Relaxed structures from a DFT study of interstitial H near the interface of amorphous HfO2 on amorphous In3GaZn2O8

They can include metastable forms and reference structures, such as a clean host or a free molecule. Learned potentials proposed many of the starting structures, and made any amorphous part.

A periodic cell (Ga10HHf40In30O160Zn20, charge +1), relaxed in r2SCAN:
261
Lattice="11 0 0 0 11 0 0 0 26.6804" pbc="T T T"
O 4.362 5.753 0.329
In 1.726 9.253 0.265
O 5.07 0.02 0.522
Ga 0.844 4.084 0.743
O 3.481 8.271 0.725
In 9.635 1.834 0.947
O 10.511 5.392 0.908
Zn 5.057 1.882 1.093
O 0.413 7.785 1.131
O 7.011 5.306 1.421
Zn 6.909 7.39 1.417
O 7.414 9.662 1.481
O 8.857 7.346 1.593
In 9.612 9.392 1.787
O 0.594 2.612 1.918
O 0.696 10.217 1.901
In 1.888 0.952 1.979
O 1.949 5.065 1.966
In 4.86 9.518 1.961
In 3.651 6.521 2.101
Zn 7.211 0.424 2.276
In 8.887 5.259 2.333
O 3.572 2.155 2.441
Zn 5.914 4.129 2.435
Ga 0.733 6.454 2.41
O 9.23 0.408 2.47
O 6.432 2.286 2.487
O 9.151 3.196 2.753
O 5.384 7.619 2.75
O 3.12 10.41 2.945
Zn 3.023 3.812 3.276
O 2.111 7.339 3.311
O 4.595 5.033 3.457
O 5.768 10.72 3.546
O 10.503 5.919 3.661
In 1.521 9.249 3.698
Zn 4.218 0.855 3.865
Zn 7.741 2.458 3.94
O 10.256 9.088 3.891
In 10.994 3.372 3.978
O 7.885 5.626 4.233
O 0.681 1.266 4.278
In 9.927 0.128 4.495
In 5.751 6.598 4.636
In 9.218 7.375 4.635
O 1.841 3.978 4.758
O 7.983 0.697 4.91
O 7.271 8.107 4.873
In 6.614 9.947 5.319
O 3.491 1.309 5.539
O 7.002 3.119 5.642
O 9.766 3.672 5.618
O 3.816 6.945 5.678
O 1.813 9.356 5.769
Ga 8.058 4.657 5.851
In 1.528 1.028 6.233
In 2.567 5.303 6.177
O 6.302 5.547 6.334
O 4.744 9.704 6.383
Ga 3.32 8.498 6.526
O 10.598 10.996 6.511
O 9.876 7.84 6.55
Zn 5.443 3.613 6.838
In 7.596 1.448 6.881
Ga 4.268 0.41 6.972
Zn 0.245 9.133 6.961
O 7.437 10.381 7.214
O 5.566 1.603 7.442
O 3.767 4.262 7.464
O 8.768 5.195 7.528
O 0.975 5.517 7.463
In 10.6 3.923 7.614
O 2.718 0.25 7.934
O 0.823 2.191 7.902
Ga 9.117 6.959 7.933
O 9.049 2.309 8.018
Zn 6.202 6.13 8.122
O 2.775 8.09 8.249
In 10.24 0.572 8.546
O 6.226 4.166 8.727
O 7.51 7.494 8.726
O 0.389 9.743 8.858
Zn 1.431 6.708 8.965
In 6.969 9.558 9.049
Zn 2.118 1.915 9.323
O 10.375 6.995 9.293
Zn 5.458 1.391 9.457
In 8.006 3.564 9.534
In 4.227 4.465 9.527
In 2.531 9.754 9.534
O 5.076 10.465 9.579
O 8.93 10.075 9.734
O 10.032 4.206 9.818
O 5.21 6.446 9.818
O 7.261 1.656 9.939
O 3.942 2.446 9.875
O 2.594 5.655 10.244
Ga 10.419 8.787 10.25
O 10.334 1.227 10.507
O 2.263 0.443 10.724
O 1.287 8.038 10.707
Ga 9.794 5.896 10.799
In 6.96 6.992 11.006
In 3.721 7.188 11.136
O 6.584 9.011 11.142
In 8.432 0.618 11.239
O 1.627 2.97 11.163
O 7.986 5.163 11.151
O 9.093 7.621 11.326
O 3.532 9.173 11.513
Ga 5.147 10.124 11.54
In 10.595 3.02 11.596
Zn 0.692 0.335 11.76
In 3.502 1.908 11.925
O 10.718 9.672 12.036
O 4.014 4.061 12.1
In 2.001 4.781 12.123
O 5.379 0.888 12.228
O 10.843 5.238 12.197
O 8.66 2.521 12.41
O 5.365 6.731 12.545
In 1.287 8.354 12.789
Zn 8.01 4.266 12.941
O 7.947 10.657 12.977
O 10.969 1.451 13.134
In 9.06 8.816 13.088
O 2.567 6.611 13.173
Ga 4.942 5.076 13.276
O 2.627 1.018 13.628
O 5.172 9.835 13.653
O 6.364 4.104 13.833
O 10.664 7.521 13.87
O 1.2 3.942 13.982
Zn 5.848 8.043 13.976
Zn 9.267 1.583 14.098
O 7.691 7.676 14.05
Hf 6.317 0.432 14.188
Zn 3.373 10.367 14.325
Hf 10.96 5.622 14.403
O 9.139 4.72 14.464
Hf 1.159 2.035 14.707
O 2.212 8.789 14.666
O 4.285 5.302 15.012
O 5.201 1.946 15.132
O 8.082 0.646 15.269
Hf 3.142 7.002 15.323
Zn 8.277 6.702 15.549
O 10.337 2.484 15.561
O 0.497 10.979 15.586
O 4.898 7.981 15.682
Hf 5.797 3.92 15.809
O 1.489 5.955 15.83
H 10.619 0.109 15.986
O 5.928 10.758 16.163
O 2.448 2.342 16.251
O 10.016 5.992 16.306
O 3.165 10.692 16.292
O 7.471 2.874 16.43
O 6.941 5.476 16.413
Hf 9.241 3.932 16.473
Hf 1.514 9.637 16.822
Hf 4.356 1.202 16.866
O 7.674 7.967 17.031
Hf 7.818 0.946 17.248
Hf 5.844 8.946 17.194
O 2.558 7.842 17.289
O 4.599 3.437 17.366
O 10.862 8.303 17.409
O 0.168 4.099 17.578
O 9.528 10.71 17.585
Hf 0.659 6.401 17.677
Hf 2.076 3.317 17.925
O 9.266 2.091 18.231
O 5.977 1.298 18.292
O 8.653 4.679 18.256
Hf 9.07 8.832 18.32
Hf 7.094 6.052 18.371
O 5.362 7.411 18.456
O 4.535 9.921 18.522
O 7.276 10.059 18.51
O 1.353 10.633 18.535
O 3.392 1.866 18.694
O 2.205 5.199 18.714
O 0.924 2.122 19.111
Hf 10.501 0.579 19.234
O 6.01 4.818 19.346
Hf 10.085 3.682 19.442
Hf 3.684 8.164 19.437
Hf 5.263 3.006 19.454
O 10.713 5.877 19.512
O 8.392 7.22 19.487
O 1.547 7.738 19.761
O 10.04 9.528 19.974
Hf 5.948 10.732 20.028
Hf 2.533 0.682 20.126
O 6.857 2.432 20.501
Hf 1.563 5.788 20.648
O 4.554 1.048 20.739
O 9.848 1.946 20.698
O 3.673 6.565 20.666
O 8.759 4.502 20.753
O 2.757 9.725 20.772
O 5.114 9.053 20.912
O 0.656 0.199 21.018
O 0.529 3.987 21.029
O 4.316 3.695 21.148
Hf 9.322 6.357 21.15
Hf 0.732 9.089 21.198
O 7.361 10.669 21.388
O 2.321 1.937 21.736
O 0.128 6.989 21.879
Hf 7.514 3.48 21.993
Hf 0.333 2.148 22.094
O 8.047 7.618 22.09
Hf 4.428 5.495 22.243
O 6.441 5.203 22.386
O 2.283 5.645 22.543
Hf 3.929 9.149 22.613
Hf 4.177 2.156 22.666
Hf 8.228 9.53 22.667
O 1.984 8.571 22.831
O 10.244 9.403 22.79
O 4.219 0.045 23.125
O 8.889 5.385 23.093
O 6.215 2.362 23.255
O 8.931 2.614 23.268
O 4.826 7.376 23.279
O 4.055 4.052 23.637
O 0.625 0.675 23.728
O 0.463 3.257 23.819
Hf 7.283 6.593 23.808
Hf 1.368 6.872 23.833
O 8.638 10.923 24.25
O 7.295 8.653 24.267
Hf 9.749 4.208 24.542
O 3.233 1.84 24.571
Hf 7.551 1.702 24.677
Hf 10.527 10.251 24.691
O 6.152 0.193 24.928
O 10.95 5.911 24.912
O 3.761 9.206 24.86
O 5.773 5.793 24.995
O 2.82 6.306 25.055
O 0.597 8.503 25.242
Hf 4.144 0.126 25.273
Hf 1.194 1.895 25.275
O 8.066 3.51 25.484
O 8.415 6.271 25.504
Hf 3.874 4.319 25.608
Hf 4.505 7.385 25.591
Hf 7.298 9.895 26.08
O 10.86 0.567 26.202
O 10.618 3.123 26.2
O 9.303 9.153 26.222
O 2.187 3.506 26.295
Zn 6.781 4.685 26.298
O 5.305 3.158 26.37
Hf 10.044 7.112 26.358
O 2.396 0.312 26.516
O 7.948 0.962 26.636
O 6.054 8.296 26.556

A periodic cell (Ga10HHf40In30O160Zn20, charge +1), relaxed in r2SCAN:
261
Lattice="11 0 0 0 11 0 0 0 26.6804" pbc="T T T"
O 4.344 5.723 0.335
In 1.724 9.246 0.285
O 5.067 10.991 0.531
O 3.474 8.246 0.738
Ga 0.837 4.07 0.752
O 10.511 5.383 0.917
In 9.625 1.82 0.959
Zn 5.055 1.865 1.08
O 0.405 7.772 1.139
O 6.989 5.286 1.436
Zn 6.906 7.383 1.436
O 7.426 9.632 1.486
O 8.856 7.326 1.6
In 9.626 9.375 1.808
O 0.57 2.605 1.92
O 0.712 10.189 1.938
In 1.863 0.941 2.034
O 1.935 5.025 2.012
In 4.854 9.49 1.977
In 3.657 6.482 2.115
Zn 7.22 0.398 2.267
In 8.875 5.248 2.33
O 3.558 2.152 2.412
Ga 0.732 6.442 2.416
O 9.237 0.391 2.489
O 6.398 2.247 2.525
Zn 5.92 4.1 2.474
O 9.124 3.184 2.76
O 5.382 7.59 2.773
O 3.134 10.396 2.972
Zn 3.015 3.776 3.321
O 2.121 7.31 3.314
O 4.586 5 3.485
O 5.802 10.685 3.551
O 10.513 5.878 3.675
Zn 4.286 0.869 3.802
In 1.565 9.219 3.758
O 10.284 9.07 3.908
Zn 7.747 2.393 3.959
In 10.972 3.407 3.968
O 0.697 1.284 4.239
O 7.888 5.615 4.226
In 9.968 0.116 4.521
In 5.767 6.564 4.664
In 9.242 7.357 4.671
O 1.849 3.856 4.849
O 7.281 8.069 4.911
O 8.026 0.666 4.956
In 6.653 9.928 5.336
O 3.523 1.379 5.445
O 9.782 3.648 5.645
O 7.046 3.067 5.66
O 3.861 6.878 5.746
Ga 8.071 4.631 5.831
O 1.876 9.174 5.825
In 1.555 1.345 6.194
In 2.612 5.236 6.226
O 6.296 5.455 6.34
O 4.749 9.705 6.355
O 10.722 0.089 6.518
O 9.887 7.978 6.543
Ga 3.402 8.43 6.602
Zn 5.478 3.559 6.834
Ga 4.25 0.426 6.85
In 7.631 1.426 6.958
Zn 0.31 9.207 6.965
O 7.476 10.353 7.218
O 5.566 1.553 7.412
O 8.786 5.354 7.415
O 0.99 5.566 7.435
O 3.799 4.164 7.5
In 10.537 4.017 7.662
O 2.714 0.383 7.839
O 0.847 2.333 7.931
Ga 9.11 7.101 7.913
O 9.07 2.324 8.097
Zn 6.455 6.019 8.134
O 2.983 8.095 8.42
In 10.338 0.599 8.557
O 7.52 7.585 8.744
O 6.356 4.034 8.773
O 0.525 9.761 8.868
Zn 1.374 6.692 8.965
In 7.031 9.7 9.109
O 10.359 7.029 9.263
Zn 5.401 1.299 9.412
Zn 2.114 2.054 9.371
In 2.638 9.958 9.44
In 4.358 4.428 9.538
O 4.919 10.375 9.604
O 7.268 1.156 9.718
O 5.347 6.372 9.743
O 9.079 10.035 9.738
In 8.012 3.336 9.767
O 10.023 4.261 9.79
O 3.989 2.437 9.905
O 2.68 5.637 10.147
Ga 10.51 8.789 10.258
O 10.434 1.229 10.516
In 3.755 7.372 10.572
O 2.301 0.523 10.738
O 1.268 7.888 10.69
Ga 9.775 5.927 10.776
In 6.984 7.074 11.039
O 1.642 3.011 11.19
O 7.989 5.27 11.176
O 6.607 9.109 11.159
In 8.539 0.56 11.252
O 9.151 7.682 11.335
In 10.599 3.069 11.59
O 3.464 9.131 11.556
Ga 5.091 10.12 11.584
Zn 0.752 0.398 11.828
O 8.495 2.692 11.779
In 3.546 1.945 11.958
In 2.048 4.871 12.033
O 4.04 4.081 12.085
O 10.854 9.69 12.088
O 5.399 0.89 12.243
O 10.871 5.265 12.158
O 5.264 6.812 12.452
In 1.411 8.312 12.722
Zn 8.079 4.239 12.918
In 9.129 8.795 13.113
O 8.11 10.723 13.073
O 10.814 1.51 13.164
Ga 4.984 5.149 13.207
O 2.288 6.485 13.398
O 2.556 0.988 13.591
O 5.164 9.84 13.637
O 6.404 4.159 13.776
O 1.241 3.952 13.927
O 10.699 7.578 13.9
Zn 5.806 8.016 13.947
O 7.674 7.671 14.016
Hf 6.311 0.417 14.224
O 9.295 4.566 14.387
Hf 0.048 5.673 14.364
Zn 3.379 10.37 14.382
H 0.553 10.178 14.498
Zn 9.639 0.821 14.583
Hf 1.182 2.152 14.648
O 2.229 8.791 14.658
O 4.312 5.312 14.959
O 5.196 1.95 15.075
Hf 3.1 6.959 15.33
O 0.261 10.642 15.292
O 8.008 0.443 15.43
Zn 8.276 6.741 15.549
O 10.447 2.338 15.693
Hf 5.816 3.925 15.747
O 4.859 7.971 15.659
O 1.501 5.866 15.919
O 5.724 10.734 16.127
O 2.433 2.413 16.219
O 10.003 5.979 16.232
O 2.987 10.789 16.301
O 7.503 2.84 16.355
Hf 9.288 3.876 16.404
O 6.933 5.483 16.364
Hf 4.309 1.232 16.834
Hf 1.4 9.622 16.819
O 7.636 7.965 17.035
Hf 5.789 8.93 17.181
Hf 7.794 0.964 17.348
O 4.646 3.411 17.32
O 2.465 7.887 17.281
O 10.775 8.276 17.432
O 0.121 4.109 17.591
Hf 0.594 6.391 17.689
O 9.487 10.712 17.68
Hf 2.012 3.326 17.923
O 8.638 4.674 18.18
O 5.928 1.288 18.289
O 9.222 2.1 18.278
Hf 7.083 6.028 18.336
O 5.297 7.395 18.425
Hf 9.01 8.836 18.355
O 4.477 9.906 18.517
O 7.206 10.056 18.498
O 1.277 10.641 18.52
O 3.349 1.888 18.676
O 2.166 5.187 18.732
O 0.88 2.129 19.122
Hf 10.462 0.577 19.273
O 5.981 4.815 19.319
Hf 5.234 3.008 19.438
Hf 10.034 3.691 19.445
Hf 3.639 8.158 19.434
O 10.668 5.871 19.522
O 8.338 7.203 19.492
O 1.507 7.73 19.77
O 9.995 9.501 20.019
Hf 5.888 10.707 20.029
Hf 2.494 0.688 20.114
O 6.822 2.427 20.492
O 4.509 1.038 20.728
O 9.806 1.958 20.73
O 8.684 4.518 20.716
Hf 1.527 5.785 20.663
O 3.636 6.558 20.669
O 2.715 9.729 20.767
O 5.068 9.03 20.906
O 0.625 0.197 21.031
O 0.476 3.995 21.045
O 4.295 3.688 21.142
Hf 9.285 6.354 21.157
Hf 0.699 9.081 21.212
O 7.315 10.64 21.381
O 2.293 1.937 21.731
O 0.099 6.983 21.89
Hf 7.492 3.465 21.992
Hf 0.305 2.152 22.108
O 8.02 7.616 22.101
Hf 4.404 5.486 22.237
O 6.418 5.188 22.393
O 2.26 5.635 22.55
Hf 3.9 9.136 22.619
Hf 4.151 2.146 22.662
Hf 8.203 9.529 22.677
O 1.961 8.563 22.839
O 10.219 9.395 22.811
O 4.196 0.033 23.127
O 8.867 5.367 23.084
O 6.193 2.348 23.252
O 8.902 2.609 23.284
O 4.805 7.365 23.281
O 4.034 4.042 23.631
O 0.6 0.67 23.743
O 0.442 3.251 23.832
Hf 7.263 6.58 23.814
Hf 1.351 6.862 23.845
O 7.276 8.643 24.277
O 8.615 10.919 24.265
O 3.215 1.832 24.573
Hf 9.725 4.201 24.554
Hf 7.521 1.699 24.693
Hf 10.507 10.24 24.708
O 6.132 0.183 24.937
O 10.933 5.902 24.917
O 3.749 9.193 24.868
O 5.757 5.782 25.003
O 2.806 6.294 25.062
Hf 4.125 0.115 25.279
Hf 1.177 1.881 25.29
O 0.587 8.495 25.257
O 8.047 3.502 25.503
O 8.407 6.253 25.502
Hf 3.862 4.296 25.604
Hf 4.488 7.37 25.603
Hf 7.281 9.88 26.09
O 10.846 0.55 26.224
O 10.599 3.111 26.206
O 9.289 9.138 26.229
O 5.301 3.124 26.345
O 2.171 3.502 26.295
Zn 6.757 4.676 26.312
Hf 10.033 7.105 26.364
O 2.386 0.302 26.527
O 6.043 8.275 26.569
O 7.924 0.952 26.658

A periodic cell (Ga10HHf40In30O160Zn20, net moment 1 μB), relaxed in r2SCAN:
261
Lattice="11 0 0 0 11 0 0 0 26.6804" pbc="T T T"
O 4.356 5.743 0.318
In 1.728 9.25 0.269
O 5.074 0.005 0.504
Ga 0.834 4.081 0.738
O 3.486 8.264 0.711
In 9.625 1.831 0.946
O 10.493 5.378 0.884
Zn 5.061 1.869 1.092
O 0.423 7.763 1.113
O 7.004 5.299 1.413
Zn 6.906 7.385 1.411
O 7.408 9.662 1.472
O 8.856 7.341 1.562
In 9.611 9.383 1.787
O 0.581 2.606 1.9
O 0.694 10.201 1.894
In 1.87 0.948 2.007
O 1.943 5.06 1.957
In 4.855 9.517 1.963
In 3.654 6.51 2.096
Zn 7.218 0.404 2.322
In 8.884 5.257 2.326
O 3.569 2.149 2.431
Ga 0.739 6.452 2.412
O 9.232 0.398 2.462
O 6.433 2.273 2.481
Zn 5.923 4.121 2.452
O 9.144 3.192 2.74
O 5.386 7.614 2.734
O 3.118 10.403 2.944
Zn 3.024 3.803 3.279
O 2.119 7.337 3.305
O 4.592 5.029 3.453
O 10.503 5.91 3.65
O 5.762 10.707 3.551
In 1.524 9.244 3.717
Zn 4.222 0.856 3.861
Zn 7.744 2.462 3.939
O 10.258 9.073 3.886
In 10.987 3.372 3.975
O 7.88 5.619 4.223
O 0.691 1.261 4.259
In 9.932 0.118 4.495
In 5.749 6.6 4.634
In 9.221 7.368 4.647
O 1.838 3.97 4.756
O 7.983 0.695 4.9
O 7.271 8.103 4.868
In 6.618 9.941 5.333
O 3.497 1.312 5.534
O 6.996 3.122 5.637
O 9.762 3.682 5.62
O 3.823 6.945 5.682
O 1.823 9.344 5.788
Ga 8.054 4.66 5.852
In 1.529 1.05 6.229
In 2.562 5.306 6.169
O 6.304 5.55 6.334
O 4.751 9.704 6.406
O 10.61 0.004 6.512
Ga 3.331 8.491 6.545
O 9.875 7.847 6.563
Zn 5.438 3.617 6.831
In 7.6 1.452 6.872
Ga 4.27 0.415 6.968
Zn 0.248 9.139 6.967
O 7.452 10.386 7.224
O 5.569 1.607 7.448
O 3.756 4.252 7.457
O 8.764 5.195 7.541
O 0.974 5.528 7.462
In 10.602 3.93 7.613
O 2.723 0.267 7.94
O 0.822 2.199 7.909
Ga 9.118 6.961 7.942
O 9.046 2.315 8.023
Zn 6.196 6.143 8.117
O 2.799 8.088 8.278
In 10.238 0.577 8.546
O 6.216 4.18 8.724
O 7.509 7.496 8.739
O 0.394 9.748 8.87
Zn 1.431 6.713 8.963
In 6.968 9.561 9.054
Zn 2.126 1.921 9.321
O 10.379 7.001 9.303
Zn 5.46 1.399 9.454
In 8.004 3.583 9.519
In 4.22 4.472 9.512
In 2.54 9.77 9.536
O 5.072 10.472 9.598
O 8.93 10.078 9.747
O 10.035 4.215 9.829
O 5.204 6.456 9.817
O 3.943 2.454 9.886
O 7.252 1.686 9.964
O 2.59 5.653 10.25
Ga 10.422 8.791 10.255
O 10.33 1.23 10.512
O 2.266 0.452 10.732
O 1.298 8.036 10.72
Ga 9.795 5.901 10.807
In 6.954 6.994 11.003
In 3.709 7.207 11.114
In 8.425 0.627 11.239
O 1.624 2.973 11.177
O 7.984 5.168 11.159
O 6.584 9.015 11.158
O 9.093 7.624 11.335
O 3.528 9.184 11.546
Ga 5.147 10.131 11.547
In 10.591 3.024 11.596
Zn 0.688 0.337 11.754
In 3.503 1.912 11.931
O 10.721 9.674 12.044
O 4.005 4.057 12.125
In 2 4.786 12.128
O 5.381 0.892 12.247
O 10.843 5.247 12.211
O 8.665 2.52 12.432
O 5.348 6.737 12.545
In 1.29 8.363 12.799
Zn 8.013 4.269 12.942
O 7.95 10.667 12.985
O 10.976 1.449 13.139
In 9.057 8.821 13.089
O 2.549 6.61 13.204
Ga 4.94 5.083 13.278
O 2.633 1.024 13.641
O 5.177 9.839 13.672
O 6.368 4.118 13.839
O 10.664 7.533 13.885
O 1.201 3.947 13.996
Zn 5.844 8.042 13.97
Zn 9.271 1.573 14.101
O 7.689 7.683 14.059
Hf 6.321 0.433 14.189
Zn 3.374 10.368 14.325
Hf 10.966 5.632 14.407
O 9.141 4.731 14.47
Hf 1.16 2.04 14.706
O 2.211 8.796 14.686
O 4.287 5.303 15.021
O 5.207 1.951 15.137
O 8.087 0.642 15.279
Hf 3.142 6.998 15.324
Zn 8.281 6.7 15.546
O 10.337 2.481 15.566
O 0.498 10.982 15.593
O 4.898 7.981 15.684
Hf 5.799 3.922 15.81
O 1.493 5.956 15.844
H 10.62 0.114 15.995
O 5.931 10.764 16.172
O 2.45 2.344 16.254
O 10.019 5.996 16.314
O 3.169 10.696 16.297
O 7.475 2.876 16.432
O 6.941 5.48 16.415
Hf 9.246 3.933 16.47
Hf 1.519 9.638 16.817
Hf 4.359 1.206 16.867
O 7.676 7.968 17.031
Hf 5.845 8.946 17.191
Hf 7.817 0.947 17.251
O 2.565 7.846 17.301
O 4.6 3.44 17.369
O 10.865 8.307 17.41
O 0.169 4.098 17.579
O 9.529 10.71 17.586
Hf 0.661 6.406 17.684
Hf 2.078 3.317 17.926
O 9.267 2.089 18.234
O 5.977 1.3 18.296
O 8.654 4.678 18.253
Hf 9.071 8.833 18.318
Hf 7.097 6.053 18.37
O 5.365 7.413 18.456
O 4.536 9.921 18.521
O 7.277 10.059 18.511
O 1.354 10.632 18.535
O 3.393 1.866 18.695
O 2.208 5.199 18.716
O 0.926 2.119 19.109
Hf 10.503 0.577 19.234
O 6.009 4.822 19.344
Hf 10.086 3.679 19.44
Hf 3.68 8.163 19.429
Hf 5.265 3.009 19.455
O 10.712 5.873 19.511
O 8.397 7.22 19.484
O 1.541 7.733 19.758
O 10.038 9.529 19.973
Hf 5.947 10.73 20.026
Hf 2.533 0.681 20.124
O 6.86 2.441 20.499
Hf 1.562 5.785 20.649
O 4.556 1.048 20.736
O 9.85 1.942 20.696
O 8.757 4.5 20.743
O 3.671 6.568 20.663
O 2.759 9.721 20.764
O 5.118 9.053 20.91
O 0.658 0.194 21.016
O 0.528 3.986 21.026
O 4.309 3.697 21.142
Hf 9.322 6.352 21.15
Hf 0.732 9.087 21.196
O 7.364 10.67 21.382
O 2.32 1.935 21.731
O 0.128 6.986 21.876
Hf 7.517 3.486 21.996
Hf 0.331 2.144 22.098
O 8.048 7.614 22.082
Hf 4.426 5.497 22.241
O 6.438 5.204 22.378
O 2.282 5.644 22.539
Hf 3.931 9.146 22.61
Hf 4.176 2.156 22.663
Hf 8.233 9.528 22.658
O 1.986 8.569 22.823
O 10.248 9.397 22.783
O 4.21 0.044 23.116
O 8.883 5.375 23.08
O 6.214 2.361 23.243
O 8.936 2.611 23.26
O 4.83 7.373 23.271
O 4.053 4.051 23.629
O 0.623 0.674 23.724
O 0.465 3.256 23.813
Hf 7.279 6.593 23.806
Hf 1.367 6.873 23.833
O 8.642 10.922 24.231
O 7.297 8.654 24.253
Hf 9.748 4.205 24.541
O 3.234 1.842 24.564
Hf 7.551 1.695 24.667
Hf 10.525 10.246 24.692
O 3.769 9.201 24.848
O 6.15 0.189 24.91
O 10.948 5.907 24.899
O 5.772 5.786 24.987
O 2.82 6.304 25.044
O 0.599 8.5 25.233
Hf 4.14 0.123 25.269
Hf 1.192 1.886 25.279
O 8.053 3.511 25.464
O 8.418 6.265 25.484
Hf 3.869 4.308 25.603
Hf 4.505 7.379 25.591
Hf 7.293 9.897 26.078
O 10.856 0.557 26.196
O 10.608 3.109 26.184
O 9.298 9.15 26.208
O 2.175 3.509 26.281
Zn 6.768 4.67 26.298
O 5.297 3.14 26.355
Hf 10.041 7.109 26.352
O 2.394 0.31 26.503
O 6.066 8.282 26.534
O 7.951 0.959 26.61
